Relaxed surfaces of MgGa2Se4 (R-3m)

Miller indices refer to the conventional cell with roughly a = 3.8 Å, c = 38.4 Å. A slab's termination, or an adsorbate's site, needn't be the most stable one. Unless it was free, the lattice is the bulk crystal's, which may come from another functional.

A (0001) slab (2 Ga, 1 Mg and 4 Se atoms), relaxed in r2SCAN+rVV10:
7
Lattice="3.8849 0 0 -1.9424 3.3644 0 0 0 23.9117" pbc="T T F"
Se 0 0 7.16
Ga 1.942 1.121 8.238
Se 1.942 1.121 10.545
Mg 0 0 11.956
Se 0 2.243 13.367
Ga 0 2.243 15.673
Se 0 0 16.752
